Relaxed structures from a DFT study of a Si dangling bond (backed by one Ge, one O and one Si) near the interface of HfO2/SiO2 on Si0.75Ge0.25(001) strained to Si

They can include metastable forms and reference structures, such as a clean host or a free molecule. Learned potentials proposed many of the starting structures, and made any amorphous part.

A reaction's end (FGe22H5Hf33O130Si100), relaxed in HSE06:
291
Lattice="10.8885 0 0 0 10.8885 0 1.0626 -0.3853 38.1647" pbc="T T T"
O 2.844 2.734 0.102
Si 4.046 3.832 0.238
O 8.315 8.11 0.153
Si 9.477 9.244 0.215
Si 1.597 1.718 0.336
Si 1.998 7.039 0.297
Si 4.067 9.366 0.288
Si 7.204 6.96 0.412
Si 7.495 1.775 0.502
Si 9.13 3.537 0.504
Si 0.244 8.11 1.507
Ge 2.824 0.029 1.552
Si 8.509 0.021 1.64
Si 5.671 2.745 1.621
Si 3.064 5.481 1.638
Ge 5.582 8.153 1.637
Ge 8.296 5.36 1.742
Ge 0.06 2.72 1.769
Si 4.292 1.345 2.944
Ge 1.552 4.183 2.992
Si 9.808 6.758 2.961
Si 1.515 9.491 2.976
Ge 7.015 9.585 2.972
Si 6.909 4.061 3.142
Si 4.33 6.773 3.113
Si 9.76 1.258 3.178
Ge 8.398 8.125 4.342
Si 5.608 0.009 4.372
Ge 2.924 2.706 4.352
Si 8.34 2.68 4.424
Si 0.194 5.472 4.43
Si 2.907 8.168 4.368
Si 5.643 5.441 4.516
Si 0.252 10.809 4.471
Si 6.969 1.333 5.747
Si 1.559 6.818 5.744
Si 1.583 1.336 5.797
Si 4.249 4.072 5.78
Si 9.729 4.06 5.771
Si 7.038 6.798 5.819
Si 4.282 9.516 5.763
Si 9.735 9.482 5.769
Ge 8.347 -0.035 7.127
Si 0.202 2.696 7.149
Ge 5.601 2.681 7.134
Si 2.963 0.011 7.154
Ge 2.894 5.447 7.152
Si 8.405 5.435 7.158
Ge 11.061 8.106 7.16
Si 5.652 8.162 7.155
Si 9.733 1.328 8.509
Si 1.531 4.068 8.538
Ge 6.993 4.082 8.524
Si 4.309 6.787 8.526
Ge 1.569 9.526 8.519
Si 4.284 1.337 8.58
Si 9.716 6.755 8.59
Si 7.002 9.498 8.555
Si 5.682 -0.009 9.922
Si 11.031 -0.05 9.883
Ge 8.351 2.655 9.926
Si 2.933 2.759 9.89
Si 5.619 5.432 9.916
Si 11.088 5.408 9.943
Ge 2.961 8.144 9.94
Si 8.352 8.137 9.929
Si 1.543 1.34 11.102
Si 4.297 4.089 11.334
Si 9.687 4.068 11.265
Si 1.556 6.778 11.309
Si 6.961 6.788 11.264
Si 4.364 9.532 11.281
Si 9.703 9.487 11.326
Si 6.996 1.303 11.38
Ge 2.943 0.07 12.504
Ge 11.029 2.583 12.507
Si 5.643 2.699 12.726
Ge 8.299 5.422 12.661
Si 2.984 5.528 12.686
Si 11.099 8.138 12.677
Ge 5.672 8.153 12.735
Si 8.339 -0.086 12.757
Ge 1.589 3.991 13.792
Si 1.655 9.558 13.892
Si 9.753 1.237 14.046
Si 4.297 1.297 14.05
Si 9.718 6.774 14.037
Si 6.948 4.057 14.137
Si 4.228 6.905 14.202
Ge 7.061 9.465 14.318
Si 10.85 5.03 15.085
Si 2.658 2.477 15.203
Si 0.556 0.152 15.305
Si 8.638 2.855 15.277
Si 5.839 5.735 15.438
Si 3.301 8.804 15.388
Si 5.111 10.408 15.366
Si 8.272 7.778 15.623
O 1.561 1.378 15.688
O 9.769 3.972 15.715
F 0.609 7.737 15.817
O 7.077 6.703 15.879
H 0.729 6.839 16.116
H 0.762 5.512 16.266
O 3.046 3.299 16.548
O 8.133 2.132 16.652
H 5.367 -0.032 16.764
O 11.242 10.301 16.754
O 5.111 5.406 16.859
O 2.631 8.806 16.919
O 8.91 8.056 17.117
Si 1.324 9.404 17.715
O 6.473 3.549 18.013
Si 7.856 2.719 18.134
Si 2.593 3.376 18.097
O 10.114 5.943 18.138
O 1.077 3.983 18.223
Si 5.316 4.646 18.26
Si 9.827 7.527 18.359
O 11.251 8.293 18.41
O 9.219 3.508 18.57
O 2.678 1.904 18.726
O 3.828 4.211 18.763
Si 10.509 4.499 18.785
O 1.95 10.282 18.921
O 7.466 1.544 19.146
O 5.947 5.555 19.441
Si 2.071 0.793 19.71
O 9.038 7.745 19.787
O 0.578 1.331 20.081
O 6.678 10.098 20.136
Si 7.544 0.568 20.417
O 10.693 4.708 20.361
O 9.14 0.282 20.595
O 2.948 0.632 21.048
Si 6.374 5.194 20.963
Si 10.393 1.055 21.227
O 7.814 4.544 21.254
Si 9.201 7.993 21.383
Hf 5.997 8.815 21.451
O 5.266 4.175 21.599
O 6.366 6.67 21.654
O 7.088 1.215 21.814
O 3.245 5.781 21.833
O 10.351 8.96 21.782
Hf 9.707 4.474 21.99
O 4.155 8.248 22.048
O 10.021 2.426 22.081
O 9.318 6.582 22.23
O 7.849 8.56 22.191
O 1.557 7.727 22.31
O 2.842 3.173 22.353
Si 3.88 4.392 22.364
O 11.04 0.293 22.503
Si 3.015 7.21 22.534
O 5.422 10.269 22.741
Hf 3.136 1.058 22.962
O 11.274 4.821 23.31
Hf 0.697 9.252 23.294
O 2.595 9.976 23.448
Hf 7.571 6.643 23.48
Hf 6.578 0.859 23.698
O 4.895 1.956 23.747
O 1.576 1.836 23.893
O 3.836 4.627 24.017
O 6.465 5.021 23.988
Hf 10.43 1.556 24.123
O 8.849 4.874 24.105
O 8.401 1.994 24.179
O 3.345 7.23 24.206
O 5.879 7.618 24.208
Hf 1.839 3.847 24.341
Hf 4.443 9.205 24.285
O 11.457 7.841 24.821
Hf 10.419 6.045 24.889
O 8.719 7.445 24.942
O 10.636 10.62 24.898
O 6.216 10.163 25.061
O 3.709 0.349 25.231
Hf 7.495 3.62 25.18
Hf 5.041 5.932 25.156
O 10.998 3.082 25.425
O 1.37 5.499 25.618
O 6.571 1.685 25.702
Hf 4.537 2.2 25.883
O 2.711 3.018 26.054
O 5.582 4.02 26.095
Hf 2.152 7.327 26.17
O 3.707 8.786 26.186
O 6.695 6.273 26.495
O 3.75 6.037 26.67
O 8.606 9.769 26.684
O 9.781 6.001 26.766
Hf 6.822 -0.243 26.922
Hf 8.297 7.583 26.944
O 1.455 0.778 27.017
O 1.278 9.125 27.035
Hf 10.524 10.431 26.951
O 7.983 3.757 27.075
Hf 3.017 10.477 27.074
O 9.927 1.46 27.202
Hf 0.934 2.715 27.32
O 4.692 0.896 27.514
O 6.504 8.821 27.725
Hf 6.507 4.918 28.061
O 1.939 6.905 28.228
O 9.972 7.934 28.183
O 7.262 1.138 28.349
O 10.384 3.915 28.363
Hf 8.871 2.499 28.543
O 2.239 3.785 28.48
O 4.907 3.672 28.623
Hf 3.372 5.471 28.651
O 8.022 6.174 28.708
Hf 9.953 5.858 28.907
O 5.213 6.392 29.008
O 2.768 9.718 29.035
O 10.62 10.328 29.03
Hf 0.828 8.509 29.138
Hf 5.595 1.879 29.366
O 0.92 1.867 29.518
O 7.295 3.463 29.572
Hf 5.767 8.329 29.553
O 5.405 10.478 29.81
O 3.73 1.504 30.059
O 11.063 6.932 30.272
O 9.267 1.868 30.43
Hf 2.356 2.966 30.36
O 2.895 5.101 30.534
O 7.377 8.204 30.537
Hf 10.892 0.482 30.743
Hf 3.611 10.362 30.684
O 9.54 4.641 30.917
O 0.897 9.352 31.045
O 4.411 8.476 31.057
O 5.854 2.487 31.406
Hf 7.928 3.232 31.561
O 1.945 0.837 31.759
O 1.063 3.679 31.821
Si 10.583 4.484 32.128
Si 7.713 8.399 32.101
O 3.51 3.379 32.219
O 7.072 4.914 32.244
Hf 11.159 7.856 32.303
O 9.879 0.088 32.434
O 2.397 7.205 32.42
O 9.171 7.837 32.36
O 7.465 9.943 32.477
Hf 2.516 5.179 32.614
Si 4.828 2.589 32.673
O 7.814 1.696 32.794
O 11.241 5.801 32.774
O 6.508 7.582 32.918
O 3.213 9.83 32.859
O 4.248 1.11 33.035
Si 8.411 0.237 33.083
Si 2.741 0.463 33.148
O 4.732 5.944 33.1
Hf 4.055 7.943 33.124
O 9.776 3.57 33.235
Si 6.379 5.932 33.251
O 5.425 3.297 34.013
O 11.185 8.697 34.099
O 1.917 0.769 34.462
O 2.443 5.183 34.573
O 8.265 0.046 34.704
O 7.186 5.83 34.663
Si 9.984 3.41 34.894
O 3.42 7.591 34.978
O 11.509 2.864 35.238
O 8.798 2.474 35.424
O 9.627 4.883 35.436
O 9.264 7.437 35.41
O 3.485 2.508 35.494
Si 5.109 2.765 35.537
Si 10.758 8.111 35.529
Si 1.954 1.933 35.597
Si 8.486 6.036 35.625
Si 2.445 6.428 35.598
Si 7.806 1.216 35.715
O 6.196 1.542 35.658
O 11.829 6.957 35.881
O 5.441 3.745 36.798
O 10.811 9.174 36.787
O 1.865 1.229 37.05
O 2.845 5.847 37.065
O 7.865 5.962 37.12
O 8.112 0.751 37.221
H 5.784 9.554 37.248
H 10.683 3.584 37.348
O 4.011 7.891 37.982

A reaction's end (FGe22H5Hf33O130Si100), relaxed in HSE06:
291
Lattice="10.8885 0 0 0 10.8885 0 1.0626 -0.3853 38.1647" pbc="T T T"
O 2.847 2.746 0.106
Si 4.049 3.842 0.238
O 8.317 8.122 0.155
Si 9.481 9.254 0.215
Si 1.6 1.729 0.34
Si 2.002 7.05 0.298
Si 4.07 9.377 0.29
Si 7.208 6.97 0.413
Si 7.499 1.786 0.504
Si 9.134 3.549 0.506
Si 0.248 8.122 1.509
Ge 2.829 0.041 1.556
Si 8.515 0.034 1.643
Si 5.676 2.758 1.624
Si 3.07 5.493 1.64
Ge 5.586 8.165 1.64
Ge 8.301 5.373 1.745
Ge 0.065 2.734 1.772
Si 4.296 1.358 2.948
Ge 1.556 4.197 2.996
Si 9.812 6.773 2.965
Si 1.519 9.504 2.979
Ge 7.019 9.599 2.974
Si 6.913 4.075 3.144
Si 4.334 6.786 3.116
Si 9.765 1.273 3.182
Ge 8.402 8.141 4.346
Si 5.612 0.024 4.377
Ge 2.929 2.72 4.356
Si 8.345 2.696 4.428
Si 0.2 5.489 4.434
Si 2.911 8.182 4.371
Si 5.648 5.455 4.52
Si 0.257 10.824 4.474
Si 1.587 1.351 5.802
Si 6.974 1.35 5.75
Si 4.255 4.087 5.784
Si 9.734 4.079 5.777
Si 1.564 6.835 5.75
Si 7.041 6.814 5.823
Si 4.285 9.531 5.767
Si 9.739 9.5 5.773
Ge 8.352 -0.015 7.13
Ge 5.608 2.698 7.14
Si 2.966 0.026 7.16
Si 0.208 2.715 7.153
Ge 2.901 5.463 7.156
Si 8.41 5.455 7.165
Ge 11.066 8.126 7.165
Si 5.656 8.178 7.16
Si 9.735 1.352 8.514
Si 1.54 4.085 8.543
Ge 6.999 4.1 8.53
Si 4.315 6.801 8.533
Ge 1.569 9.547 8.531
Si 4.29 1.351 8.584
Si 9.721 6.78 8.595
Si 7.005 9.518 8.556
Si 5.687 0.009 9.928
Si 11.033 -0.018 9.892
Ge 8.355 2.675 9.939
Si 2.945 2.775 9.895
Si 5.628 5.448 9.925
Si 11.092 5.426 9.942
Ge 2.962 8.156 9.945
Si 8.358 8.168 9.934
Si 1.547 1.369 11.114
Si 4.313 4.096 11.342
Si 9.699 4.089 11.272
Si 1.56 6.785 11.314
Si 6.973 6.811 11.264
Si 4.37 9.542 11.281
Si 9.693 9.533 11.337
Si 6.998 1.321 11.392
Ge 2.95 0.085 12.498
Ge 11.046 2.621 12.529
Ge 8.314 5.449 12.662
Si 2.983 5.516 12.684
Ge 5.678 8.166 12.736
Si 11.093 8.167 12.655
Si 8.335 -0.044 12.794
Si 5.658 2.711 12.752
Ge 1.585 4.024 13.844
Si 1.637 9.571 13.867
Si 9.718 6.839 14.026
Si 4.286 1.305 14.063
Si 9.761 1.3 14.072
Si 6.978 4.087 14.15
Si 4.23 6.891 14.176
Ge 7.036 9.488 14.336
Si 10.914 5.19 15.118
Si 2.644 2.472 15.229
Si 0.544 0.152 15.293
Si 8.714 2.972 15.315
Si 3.252 8.748 15.341
Si 5.832 5.74 15.439
Si 5.051 10.385 15.372
Si 8.257 7.793 15.613
O 1.566 1.351 15.72
O 9.836 4.115 15.749
O 7.064 6.72 15.869
F 0.901 5.916 16.245
O 3.058 3.273 16.574
O 8.184 2.237 16.672
O 11.198 10.226 16.7
H 5.282 -0.068 16.779
O 2.497 8.662 16.823
O 5.111 5.403 16.861
O 8.931 8.001 17.098
H 7.884 -0.101 17.183
H 8.23 10.171 17.41
Si 1.287 9.351 17.677
Si 2.603 3.358 18.121
O 6.503 3.592 18.051
Si 7.874 2.746 18.177
O 10.047 5.886 18.203
O 1.085 3.946 18.259
Si 5.316 4.663 18.272
Si 9.813 7.472 18.363
O 11.231 8.242 18.376
O 2.695 1.883 18.746
O 9.254 3.46 18.666
O 3.84 4.198 18.779
Si 10.533 4.474 18.835
O 1.959 10.255 18.838
O 7.438 1.55 19.146
O 5.924 5.592 19.452
Si 2.068 0.744 19.684
O 9.022 7.749 19.782
O 0.569 1.263 20.055
O 6.657 10.096 20.135
Si 7.526 0.565 20.411
O 10.746 4.708 20.406
O 9.121 0.27 20.584
O 2.927 0.567 21.033
Si 6.373 5.2 20.961
Si 10.384 1.031 21.211
O 7.816 4.544 21.232
Si 9.194 7.986 21.379
Hf 5.993 8.809 21.454
O 5.273 4.171 21.596
O 6.369 6.668 21.667
O 7.078 1.209 21.812
O 3.242 5.766 21.833
O 10.354 8.943 21.771
Hf 9.701 4.461 21.992
O 4.153 8.235 22.049
O 10.023 2.41 22.059
O 9.308 6.574 22.228
O 7.847 8.563 22.192
O 2.853 3.15 22.334
O 1.556 7.712 22.312
Si 3.882 4.376 22.356
O 11.026 0.276 22.495
Si 3.014 7.195 22.534
O 5.408 10.264 22.741
Hf 3.136 1.037 22.94
O 11.268 4.804 23.315
Hf 0.693 9.238 23.29
O 2.588 9.962 23.45
Hf 7.57 6.639 23.487
Hf 6.576 0.848 23.695
O 4.89 1.94 23.741
O 1.578 1.821 23.875
O 3.834 4.606 24.01
O 6.465 5.012 23.987
Hf 10.43 1.544 24.109
O 8.847 4.867 24.107
O 8.401 1.989 24.171
O 3.344 7.214 24.207
O 5.875 7.609 24.214
Hf 1.838 3.83 24.335
Hf 4.439 9.194 24.288
O 11.457 7.829 24.821
Hf 10.419 6.034 24.89
O 8.722 7.44 24.945
O 10.635 10.613 24.896
O 6.217 10.152 25.058
O 3.709 0.332 25.23
Hf 7.493 3.61 25.179
Hf 5.037 5.918 25.153
O 11.001 3.062 25.42
O 1.37 5.484 25.617
O 6.571 1.675 25.695
Hf 4.533 2.187 25.872
O 2.709 3.005 26.05
O 5.579 4.007 26.093
Hf 2.151 7.315 26.17
O 3.704 8.773 26.188
O 6.695 6.263 26.492
O 3.749 6.025 26.67
O 8.606 9.763 26.685
O 9.781 5.992 26.767
Hf 6.822 -0.251 26.919
Hf 8.297 7.576 26.944
Hf 10.525 10.425 26.949
O 1.455 0.769 27.018
O 1.276 9.116 27.034
O 7.981 3.749 27.074
Hf 3.017 10.467 27.073
O 9.928 1.452 27.206
Hf 0.933 2.706 27.318
O 4.689 0.891 27.511
O 6.503 8.815 27.724
Hf 6.507 4.912 28.06
O 1.936 6.895 28.227
O 9.97 7.926 28.183
O 7.259 1.132 28.346
O 10.384 3.908 28.362
Hf 8.87 2.492 28.542
O 2.239 3.777 28.479
O 4.906 3.671 28.628
Hf 3.372 5.462 28.651
O 8.021 6.166 28.709
Hf 9.953 5.851 28.907
O 5.212 6.389 29.007
O 2.768 9.71 29.035
O 10.619 10.321 29.029
Hf 0.827 8.503 29.137
Hf 5.593 1.874 29.363
O 0.919 1.86 29.521
O 7.294 3.457 29.572
Hf 5.767 8.325 29.553
O 5.402 10.473 29.809
O 3.729 1.499 30.059
O 11.062 6.927 30.273
O 9.265 1.861 30.429
Hf 2.355 2.961 30.361
O 2.891 5.096 30.535
O 7.377 8.204 30.537
Hf 10.891 0.475 30.742
Hf 3.608 10.356 30.683
O 9.541 4.635 30.917
O 0.899 9.347 31.044
O 4.412 8.472 31.058
O 5.854 2.482 31.406
Hf 7.928 3.227 31.56
O 1.945 0.832 31.761
O 1.064 3.674 31.823
Si 10.583 4.48 32.129
Si 7.714 8.396 32.102
O 3.511 3.376 32.22
O 7.074 4.91 32.246
Hf 11.161 7.851 32.302
O 9.88 0.085 32.436
O 2.398 7.201 32.421
O 9.172 7.834 32.36
O 7.467 9.94 32.482
Hf 2.516 5.175 32.615
Si 4.829 2.586 32.673
O 7.816 1.693 32.796
O 11.242 5.797 32.774
O 6.509 7.578 32.917
O 3.214 9.827 32.861
O 4.249 1.107 33.039
Si 8.413 0.234 33.086
Si 2.742 0.46 33.15
O 4.734 5.941 33.103
Hf 4.057 7.94 33.123
O 9.777 3.568 33.238
Si 6.381 5.929 33.252
O 5.427 3.295 34.013
O 11.188 8.696 34.098
O 1.919 0.768 34.465
O 2.443 5.184 34.576
O 8.267 0.048 34.708
O 7.189 5.83 34.665
Si 9.986 3.412 34.896
O 3.422 7.592 34.979
O 11.511 2.864 35.241
O 8.799 2.477 35.428
O 9.629 4.885 35.438
O 9.266 7.44 35.411
O 3.487 2.509 35.497
Si 5.111 2.767 35.538
Si 10.76 8.114 35.53
Si 1.956 1.934 35.599
Si 8.488 6.038 35.626
Si 2.446 6.431 35.599
Si 7.809 1.218 35.719
O 6.198 1.544 35.662
O 11.83 6.96 35.885
O 5.443 3.75 36.798
O 10.814 9.18 36.785
O 1.868 1.234 37.054
O 2.849 5.855 37.068
O 7.869 5.969 37.123
O 8.115 0.757 37.226
H 5.787 9.566 37.251
H 10.687 3.597 37.35
O 4.014 7.902 37.985
